Relaxed structures: amorphous Sn54In17Zn17Ga12 oxide

A learned potential made each cell by melting and quenching, and DFT then relaxed it at 0 K.

A cell of the glass, with its volume free (Ga4In6O61Sn20Zn6), relaxed in r2SCAN+rVV10:
97
Lattice="10.5869 0 0 0 10.5869 0 0 0 10.5869" pbc="T T T"
O 1.956 2.307 0.072
Zn 10.068 0.846 0.175
O 3.307 10.412 0.292
O 4.378 4.737 0.434
In 0.554 8.405 0.397
O 5.338 1.777 0.509
O 6.275 9.385 0.652
O 8.233 0.688 0.794
O 10.074 2.83 0.933
O 9.011 8.576 0.895
O 7.478 6.373 0.999
Sn 2.689 3.959 1.126
Sn 8.721 4.554 1.058
O 6.755 3.842 1.193
O 0.666 10.346 1.213
O 9.954 6.077 1.619
O 4.337 7.54 1.681
Sn 2.349 0.719 1.755
In 5.673 5.964 1.92
O 1.537 7.403 2.087
O 3.558 2.402 2.2
Sn 5.583 2.59 2.501
O 1.332 4.245 2.536
Sn 8.097 10.321 2.564
Sn 8.773 7.356 2.777
O 3.383 10.023 2.904
O 8.84 3.972 3.018
Ga 0.799 5.97 3.033
O 6.298 0.75 3.061
Sn 10.362 2.659 3.059
O 4.654 4.648 3.124
O 7.129 8.583 3.089
Sn 3.081 8.02 3.228
O 1.276 1.411 3.293
O 9.593 9.168 3.417
O 8.912 1.287 3.66
O 7.265 6.161 3.754
O 10.013 6.399 4.224
Zn 4.972 10.197 4.171
O 6.202 3.036 4.4
O 4.673 8.093 4.409
O 2.189 6.164 4.526
Zn 2.098 0.177 4.641
O 1.832 8.812 4.602
O 0.148 3.498 4.937
Ga 5.107 4.481 4.923
In 8.631 4.878 4.941
Sn 6.525 7.755 5.086
O 3.828 0.864 5.163
In 7.271 1.361 5.257
Zn 9.498 9.406 5.327
O 6.543 9.875 5.437
Ga 1.588 7.509 5.845
O 3.721 3.649 5.862
In 1.814 4.477 5.901
O 8.363 7.743 5.909
O 5.948 5.749 5.978
O 0.894 0.419 6.113
O 8.252 3.023 6.215
O 8.881 0.402 6.342
In 10.308 2.066 6.438
O 0.055 8.542 6.705
Sn 4.066 1.885 6.834
O 5.958 1.239 6.999
O 9.033 5.183 7.003
O 1.008 6.077 7.002
O 5.68 8.145 7.01
O 2.557 8.216 7.383
Ga 6.086 9.925 7.383
Sn 9.53 7.036 7.524
O 1.171 3.287 7.569
Sn 1.468 9.867 7.652
O 2.81 0.709 7.901
Sn 5.559 6.405 7.925
O 3.705 5.719 8.031
Sn 8.184 3.681 8.141
Zn 9.173 0.056 8.185
O 9.677 2.112 8.611
O 6.477 4.736 8.636
O 7.87 7.061 8.612
O 4.189 2.782 8.687
Sn 2.084 6.57 8.764
O 7.576 9.835 8.808
O 5.069 10.216 9.033
O 0.159 7.222 9.214
O 0.18 10.171 9.163
O 7.127 2.34 9.276
Sn 0.521 3.375 9.49
Zn 3.514 1.199 9.613
O 9.292 4.516 9.671
O 5.542 7.309 9.77
Sn 5.563 3.501 9.938
Sn 6.625 0.522 10.143
O 1.664 4.933 10.129
O 2.549 7.997 10.095
Sn 7.487 7.997 10.277
Sn 4.365 8.752 10.583

A cell of the glass, with its volume free (Ga5In7O64Sn20Zn6), relaxed in r2SCAN+rVV10:
102
Lattice="10.8399 0 0 0 10.8399 0 0 0 10.8399" pbc="T T T"
O 8.267 7.012 0.041
In 4.257 1.726 0.08
O 2.583 8.803 0.05
Sn 7.4 0.796 0.314
O 5.355 10.6 0.294
Zn 10.78 0.904 0.441
O 2.303 5.841 0.389
O 4.651 4.305 0.654
O 7.822 9.694 0.81
O 10.325 5.353 0.957
O 9.093 1.636 1.228
Zn 9.886 3.438 1.241
O 6.835 5.325 1.458
Sn 5.878 8.949 1.531
O 10.369 8.479 1.6
Zn 1.455 9.171 1.567
O 1.225 0.268 1.664
O 0.986 3.133 1.727
Zn 8.595 6.018 1.823
O 3.735 1.86 2.014
Sn 1.42 5.095 2.028
Sn 4.859 5.704 2.101
O 6.697 1.506 2.156
O 4.484 7.639 2.24
Sn 1.911 1.608 2.901
O 7.031 8.055 2.918
O 3.212 5.039 3.022
Ga 5.05 1.107 3.1
Ga 8.305 1.873 3.091
O 9.062 3.682 3.091
In 8.97 8.826 3.083
O 5.249 10.106 3.071
O 1.877 8.385 3.245
O 8.779 0.021 3.506
O 0.476 5.901 3.637
O 8.73 6.562 3.651
O 5.661 5.171 3.86
In 3.7 8.948 4.031
O 3.187 0.451 4.164
O 2.067 3.164 4.172
O 5.343 2.487 4.323
O 0.407 1.088 4.492
Sn 9.599 5.001 4.587
Sn 6.701 6.781 4.594
Ga 0.808 7.626 4.578
Sn 3.957 4.045 4.84
O 10.146 8.886 4.812
O 8.226 1.971 4.998
O 4.768 7.366 5.013
Sn 9.612 0.203 5.313
O 7.833 5.451 5.717
Sn 1.264 2.286 5.84
O 10.737 3.905 5.797
O 2.17 8.105 5.825
O 2.806 5.39 5.941
O 7.387 8.275 5.854
Ga 3.844 0.736 5.957
Sn 6.621 2.602 5.987
O 4.419 9.757 5.951
O 10.692 6.527 6.099
O 3.382 2.512 6.166
O 5.445 4.2 6.36
O 5.689 0.968 6.643
Sn 6.296 9.849 6.66
O 8.205 10.555 6.702
Sn 3.718 7.111 6.767
In 9.233 7.825 6.91
O 2.095 0.55 7.041
O 10.219 1.314 7.06
Sn 1.05 5.158 7.091
Zn 1.712 9.437 7.198
O 10.638 9.424 7.26
Ga 6.752 5.164 7.417
O 5.592 6.821 7.459
O 1.455 3.231 7.584
O 7.631 3.409 7.553
O 3.152 8.532 8.218
O 8.194 6.292 8.254
O 2.423 6.057 8.391
Sn 9.503 10.638 8.372
In 9.415 2.85 8.473
O 10.498 4.7 8.501
O 5.835 9.506 8.547
Sn 1.975 1.718 8.768
O 8.485 8.88 8.838
In 6.724 7.587 9.143
O 5.79 5.098 9.2
O 8.336 1.073 9.354
O 3.232 0.406 9.609
O 10.72 7.37 9.615
O 0.218 1.947 9.652
O 3.191 2.986 9.67
In 3.614 4.969 9.761
Sn 9.551 5.753 9.85
Sn 4.124 9.43 9.751
Zn 1.778 7.333 9.967
O 10.517 10.222 10.085
O 8.567 3.981 10.29
O 6.2 2.243 10.392
O 5.348 7.931 10.634
Sn 6.587 4.149 10.73
Sn 9.471 8.653 10.686

A cell of the glass, with its volume free (Ga4In6O62Sn20Zn7), relaxed in r2SCAN+rVV10:
99
Lattice="10.7542 0 0 0 10.7542 0 0 0 10.7542" pbc="T T T"
O 10.146 5.539 0.04
Sn 10.445 3.417 0.111
O 0.273 8.825 0.088
O 4.138 5.046 0.286
Sn 8.297 1.139 0.38
Sn 5.892 4.101 0.444
O 1.628 3.419 0.798
Zn 6.603 9.44 0.927
O 10.209 1.507 0.965
O 2.037 0.159 1.086
O 7.536 7.671 1.103
O 1.457 6.194 1.376
O 7.064 2.412 1.472
Sn 3.392 6.547 1.564
Sn 2.649 1.966 1.805
O 8.161 10.401 1.777
Sn 0.891 9.476 1.881
O 9.806 3.862 2.03
O 4.479 2.79 2.051
O 4.99 7.678 2.149
O 6.444 4.937 2.165
Sn 10.352 5.872 2.163
O 5.471 10.507 2.179
Ga 5.771 1.526 2.572
O 2.516 8.455 2.602
Zn 8.018 3.713 2.796
Sn 6.839 6.939 2.831
O 10.677 7.915 2.82
Zn 10.406 1.936 2.943
O 3.286 5.285 3.132
O 8.623 6.134 3.249
Sn 4.193 9.33 3.172
O 0.516 0.023 3.357
O 1.586 2.549 3.482
O 3.394 0.462 3.568
In 4.997 4.231 3.779
Sn 8.253 10.207 3.764
O 8.833 1.368 3.915
O 6.989 8.624 3.894
O 0.226 5.355 4.005
O 6.157 2.495 4.087
O 5.825 6.078 4.392
Sn 1.938 4.545 4.531
O 8.53 3.735 4.65
Sn 1.814 0.71 4.847
Sn 0.453 8.022 4.8
O 9.536 9.234 4.858
O 4.468 8.745 5.048
O 6.955 0.241 5.199
O 3.586 3.596 5.171
In 8.876 5.541 5.346
O 2.067 6.818 5.287
Sn 7.671 2.156 5.52
O 1.429 9.551 5.685
O 0.631 1.854 5.89
Sn 5.535 7.208 6.031
O 10.069 7.032 6.109
In 5.167 10.51 6.084
Zn 8.428 8.36 6.183
O 3.239 0.436 6.406
O 7.443 6.711 6.439
O 1.302 4.56 6.525
O 6.485 3.44 6.674
Zn 4.583 3.793 6.832
O 4.318 5.862 6.924
O 8.874 2.16 7.177
Sn 10.715 3.097 7.235
Sn 2.325 6.369 7.211
O 5.985 8.863 7.178
Ga 2.345 9.813 7.341
O 9.366 4.689 7.516
O 8.802 9.706 7.477
O 6.122 0.716 7.746
O 3.202 8.181 7.761
Zn 9.746 6.444 8.052
O 3.743 2.745 8.182
O 0.563 7.639 8.319
In 7.646 3.657 8.393
O 1.022 10.465 8.514
Sn 7.137 9.908 8.613
O 2.147 5.57 9
Sn 10.177 9.295 8.978
O 0.694 2.983 9.094
O 3.772 10.329 9.063
Sn 4.863 1.347 9.205
O 8.757 7.688 9.152
Ga 4.187 8.514 9.363
O 5.998 2.932 9.641
In 2.742 3.738 9.73
O 6.046 8.417 9.766
O 8.771 10.427 9.849
O 6.996 5.272 9.9
Zn 2.081 0.378 9.955
O 8.692 2.834 10.024
In 1.099 6.907 10.231
Ga 7.407 7.013 10.164
O 6.401 0.29 10.325
O 3.426 1.807 10.575
O 3.145 7.753 10.658

A cell of the glass, with its volume free (Ga4In6O61Sn20Zn6), relaxed in r2SCAN+rVV10:
97
Lattice="10.766 0 0 0 10.766 0 0 0 10.766" pbc="T T T"
Sn 1.072 1.32 0.247
In 0.748 6.673 0.407
O 8.062 2.729 0.476
Sn 6.481 9.22 0.455
O 6.285 0.515 0.704
In 4.641 4.406 0.676
O 10.04 0.6 0.879
Sn 9.438 4.091 0.948
O 0.641 4.73 0.981
O 2.072 10.121 0.984
O 2.619 7.256 1.146
Ga 8.475 7.027 1.217
O 4.765 8.835 1.401
Zn 10.108 9.413 1.491
Ga 7.055 1.87 1.767
O 7.971 8.923 1.753
O 5.213 5.991 1.854
O 1.687 1.736 2.127
O 3.289 3.914 2.125
O 8.009 5.406 2.12
O 10.12 7.301 2.139
O 5.95 3.292 2.194
O 10.032 3.283 2.683
In 1.316 3.937 2.727
Zn 9.863 1.358 2.783
Sn 3.716 7.097 2.818
Sn 2.282 10.616 2.885
O 7.904 0.948 3.105
O 0.192 10.235 3.092
O 4.227 0.592 3.185
Sn 6.435 5.216 3.357
Zn 7.484 9.865 3.445
In 4.253 2.747 3.468
O 2.245 5.947 3.743
O 3.025 8.8 3.776
Zn 9.991 7.219 4.058
O 5.102 6.703 4.222
O 8.709 8.804 4.486
O 5.905 9.276 4.466
O 5.541 4.012 4.648
O 1.923 3.449 4.71
O 10.532 1.39 4.822
O 2.196 0.201 4.909
O 7.571 6.193 4.89
Sn 10.139 10.077 4.987
Sn 4.787 0.034 5.12
O 0.452 8.417 5.116
O 10.547 5.662 5.193
O 4.295 1.965 5.439
Ga 1.458 1.835 5.474
Sn 1.721 5.33 5.586
Sn 6.262 7.614 5.581
O 7.938 3.191 5.742
Sn 2.255 8.859 5.707
O 6.442 0.663 6.194
Sn 6.071 2.735 6.207
In 8.82 5.017 6.214
Zn 9.353 2.033 6.287
O 2.487 7.011 6.503
O 9.22 0.118 6.572
O 3.853 9.781 6.62
O 10.225 3.582 7.12
O 5.159 6.781 7.122
O 7.197 8.533 7.099
O 1.284 9.803 7.233
O 1.649 1.891 7.28
O 2.433 4.545 7.387
O 5.498 3.985 7.569
Sn 7.643 10.41 7.714
O 9.934 7.802 7.895
O 4.329 1.51 7.984
O 8.079 5.736 8.026
Sn 2.673 0.304 8.075
Sn 3.406 6.72 8.317
O 7.275 1.474 8.631
Sn 3.89 3.44 8.555
Sn 0.783 3.588 8.585
In 6.569 7.156 8.647
Ga 9.632 6.299 8.862
Sn 0.045 9.257 8.854
O 0.557 5.534 9.059
O 9.096 10.319 9.149
O 2.06 8.009 9.275
O 6.327 9.837 9.275
O 1.104 0.178 9.399
Sn 5.543 0.981 9.613
O 3.766 5.177 9.602
O 4.645 7.723 9.56
O 2.26 2.711 9.701
O 3.783 10.562 9.734
Zn 8.887 1.332 10.032
O 10.438 2.722 10.104
O 4.989 2.815 10.201
O 7.239 7.473 10.571
O 10.533 8.414 10.641
O 9.237 5.828 10.659
Sn 3.313 8.818 10.725

A cell of the glass, with its volume free (Ga5In7O64Sn20Zn6), relaxed in r2SCAN+rVV10:
102
Lattice="10.8036 0 0 0 10.8036 0 0 0 10.8036" pbc="T T T"
O 9.535 9.922 0.058
O 3.213 1.102 0.247
Sn 4.012 7.593 0.257
O 0.399 7.66 0.303
In 7.621 10.774 0.701
Sn 1.998 2.596 0.941
In 1.466 5.876 0.914
Sn 9.426 8.102 1.085
O 6.505 2.039 1.176
Ga 9.218 4.679 1.179
O 5.861 7.103 1.157
O 5.639 10.255 1.179
Sn 4.717 1.182 1.614
O 3.417 6.131 1.632
O 3.862 3.035 1.882
O 1.225 4.086 2.042
Sn 4.866 4.871 2.005
O 7.772 8.957 2.021
O 9.09 6.328 2.086
O 3.806 8.611 2.169
O 9.096 3.258 2.299
O 1.349 1.297 2.478
Sn 5.788 8.686 2.553
O 6.673 4.397 2.713
O 8.568 0.765 2.813
Ga 7.472 2.526 2.827
O 1.361 6.724 2.937
O 10.187 8.883 2.864
Zn 10.302 1.888 3.037
O 4.142 0.405 3.32
Ga 2.581 8.025 3.414
In 7.553 5.959 3.83
O 5.748 7.115 3.823
In 2.014 4.211 3.942
In 10.418 7.02 3.909
Sn 8.602 9.763 3.861
O 6.138 1.995 4.015
O 4.147 4.879 4.031
O 6.526 9.825 4.092
Sn 2.349 0.717 4.233
O 2.159 9.52 4.415
O 9.42 5.273 4.452
O 0.304 2.768 4.567
Zn 4.827 3.235 4.819
O 8.48 7.775 4.793
Ga 5.627 0.403 4.876
O 2.931 2.58 4.888
O 3.045 7.209 5.067
O 9.28 10.495 5.543
O 1.098 5.075 5.578
Sn 4.856 6.505 5.615
O 6.585 5.509 5.693
O 8.368 2.93 5.752
Sn 10.113 3.966 5.799
O 4.051 0.418 5.877
O 0.141 7.647 5.868
O 1.401 0.553 6.058
Zn 3.282 9.39 6.184
O 4.969 8.375 6.529
O 5.507 3.125 6.629
Zn 1.839 2.33 6.661
Sn 1.864 6.56 6.657
Sn 9.111 7.273 6.744
O 6.439 0.327 6.781
Zn 8.302 1.16 6.796
In 0.123 9.953 6.794
Sn 7.242 4.143 7.033
O 3.668 5.626 7.114
O 9.035 5.313 7.156
O 0.235 3.17 7.513
O 2.105 8.437 7.5
Sn 4.851 1.468 7.598
O 7.569 8.08 7.651
O 9.569 0.311 8.01
O 3.171 2.534 8.016
Sn 5.913 9.21 8.104
O 10.238 8.403 8.224
O 7.991 2.784 8.298
O 0.807 6.011 8.3
O 6.25 5.155 8.488
O 4.282 10.521 8.506
In 4.173 4.314 8.894
Zn 8.612 9.059 9.122
O 1.121 10.461 9.144
Sn 0.644 4.162 9.167
Sn 1.256 8.065 9.336
O 5.363 2.387 9.396
O 7.048 10.183 9.45
O 5.343 7.726 9.472
Ga 2.887 10.693 9.704
Sn 10.265 0.711 9.778
O 2.613 6.618 9.973
Sn 7.164 2.832 10.087
Sn 6.689 6.261 10.15
O 2.385 4.034 10.224
O 0.535 2.279 10.335
O 8.315 7.42 10.322
O 2.778 9.058 10.473
O 8.659 1.597 10.651
O 10.554 4.973 10.738
O 7.812 4.598 10.77
O 5.173 4.911 10.768

A cell of the glass, with its volume free (Ga4In6O62Sn20Zn7), relaxed in r2SCAN+rVV10:
99
Lattice="10.7029 0 0 0 10.7029 0 0 0 10.7029" pbc="T T T"
Ga 10.087 1.587 0.241
Zn 8.799 7.006 0.22
O 3.141 2.252 0.657
Zn 1.21 9.326 0.703
Ga 8.967 9.843 0.684
O 4.843 0.098 0.758
O 2.969 5.299 0.838
O 7.02 2.284 0.905
O 0.586 2.786 0.879
O 7.283 8.876 0.88
Zn 1.308 6.285 1.049
Sn 7.012 4.367 1.119
Sn 5.057 2.063 1.267
O 10.161 8.653 1.468
O 5.817 5.999 1.566
O 9.2 0.832 1.724
O 2.442 8.657 1.994
O 8.467 6.568 2.058
Sn 1.807 2.391 2.351
Sn 4.099 5.169 2.493
Sn 6.803 7.622 2.522
O 5.351 3.599 2.67
In 3.851 10.005 2.695
O 8.064 3.923 2.839
O 0.658 6.462 2.83
O 1.802 0.536 2.992
Ga 9.758 7.7 3.014
O 4.37 1.299 3.051
O 5.35 8.699 3.216
O 2.542 4.014 3.254
Sn 8.931 2.055 3.357
O 0.099 2.906 3.466
O 8.205 8.741 3.59
O 3.627 6.609 3.714
Sn 1.98 7.8 3.764
O 7.119 1.04 3.871
O 6.563 6.455 4.239
In 0.639 4.753 4.324
O 0.207 8.724 4.342
Sn 5.506 2.085 4.475
O 3.062 9.28 4.63
O 9.552 0.518 4.736
O 9.513 5.903 4.711
Sn 7.715 4.908 4.828
In 1.223 10.7 4.949
Sn 7.743 10.059 5.042
O 8.682 3.081 5.186
In 5.004 7.627 5.21
O 6.01 3.777 5.265
O 1.42 6.663 5.384
O 5.871 9.521 5.696
O 4.472 1.405 5.967
In 10.194 7.441 6.049
O 0.727 1.737 6.128
O 1.779 4.258 6.089
O 4.389 5.865 6.202
O 8.582 8.704 6.363
Sn 9.408 1.708 6.52
Ga 2.622 5.852 6.536
O 7.703 0.522 6.79
O 7.368 5.399 6.833
O 2.322 10.54 6.815
Sn 4.373 10.345 6.872
In 5.441 4.337 7.241
O 4.111 8.405 7.33
Sn 1.615 2.952 7.553
O 0.449 8.589 7.644
O 10.007 3.293 7.652
O 9.836 6.071 7.766
O 9.908 0.276 7.927
O 3.737 3.327 8.055
O 2.097 6.548 8.139
Sn 8.406 9.583 8.164
O 7.011 3.221 8.272
Sn 8.53 4.562 8.269
Sn 1.054 10.395 8.391
O 6.75 8.533 8.689
O 4.969 0.245 8.76
O 1.686 1.528 8.945
O 4.554 5.875 8.987
Sn 0.282 7.101 9.016
Sn 3.371 7.805 9.107
O 1.594 4.221 9.182
Zn 7.395 1.983 9.648
Zn 6.168 6.796 9.564
O 9.347 8.355 9.588
O 2.549 9.749 9.591
Zn 3.366 0.866 9.818
Sn 3.511 4.327 9.835
O 7.804 0.066 9.865
O 9.109 2.979 10.137
O 7.626 5.484 10.077
Sn 5.96 9.721 10.158
Zn 0.05 4.066 10.269
O 1.688 7.603 10.375
O 10.683 10.605 10.444
O 4.814 8.092 10.453
O 10.421 5.901 10.589
O 5.231 3.736 10.7
